Relaxed point defects in LiBiSeSr2 (P21/m)

Each is one defect in a periodic cell, named by the atoms that it adds and removes. Nearby atoms may have rearranged, and its site needn't be the most stable one. Unless it was free, the lattice is the bulk crystal's, which may come from another functional.

One Se vacancy (Bi12Li12Se11Sr24), relaxed in r2SCAN:
59
Lattice="7.7558 0 7.9237 8.1068 0 -7.9739 0 14.2715 0" pbc="T T T"
Sr 8.054 3.607 -5.639
Sr 8.068 8.325 -5.649
Sr 8.054 13.043 -5.639
Se 10.067 5.967 -4.77
Se 10.067 10.683 -4.77
Se 5.956 3.577 -3.232
Se 5.973 8.325 -3.238
Se 5.956 13.073 -3.232
Sr 7.954 1.189 -2.419
Sr 7.965 5.952 -2.368
Sr 7.965 10.698 -2.368
Sr 3.987 1.189 -2.057
Sr 11.932 1.189 -2.095
Sr 3.991 5.94 -2.076
Sr 11.916 5.949 -2.106
Sr 3.991 10.71 -2.076
Sr 11.916 10.701 -2.106
Bi 9.799 3.56 -0.781
Bi 9.802 8.325 -0.754
Bi 9.799 13.09 -0.781
Bi 1.873 3.561 -0.701
Li 6.501 3.56 -0.695
Li 14.395 3.568 -0.712
Bi 1.875 8.325 -0.741
Li 6.484 8.325 -0.697
Li 14.391 8.325 -0.727
Bi 1.873 13.089 -0.701
Li 6.501 13.09 -0.695
Li 14.395 13.082 -0.712
Li 9.355 1.189 0.621
Li 9.385 5.94 0.637
Li 9.385 10.71 0.637
Bi 6.057 1.189 0.712
Bi 13.995 1.189 0.7
Bi 6.072 5.949 0.7
Li 1.474 5.956 0.665
Bi 13.975 5.952 0.676
Li 1.474 10.694 0.665
Bi 6.072 10.701 0.7
Bi 13.975 10.698 0.676
Li 1.5 1.189 0.772
Sr 3.972 3.616 2.044
Sr 11.863 3.561 2.024
Sr 3.948 8.325 2.044
Sr 11.867 8.325 2.028
Sr 3.972 13.034 2.044
Sr 11.863 13.089 2.024
Sr 7.9 3.56 2.322
Sr 7.903 8.325 2.316
Sr 7.9 13.09 2.322
Se 9.885 1.189 3.185
Se 9.887 5.94 3.183
Se 9.887 10.71 3.183
Se 5.803 3.568 4.721
Se 5.799 8.325 4.71
Se 5.803 13.082 4.721
Sr 7.805 1.189 5.622
Sr 7.791 5.942 5.596
Sr 7.791 10.708 5.596
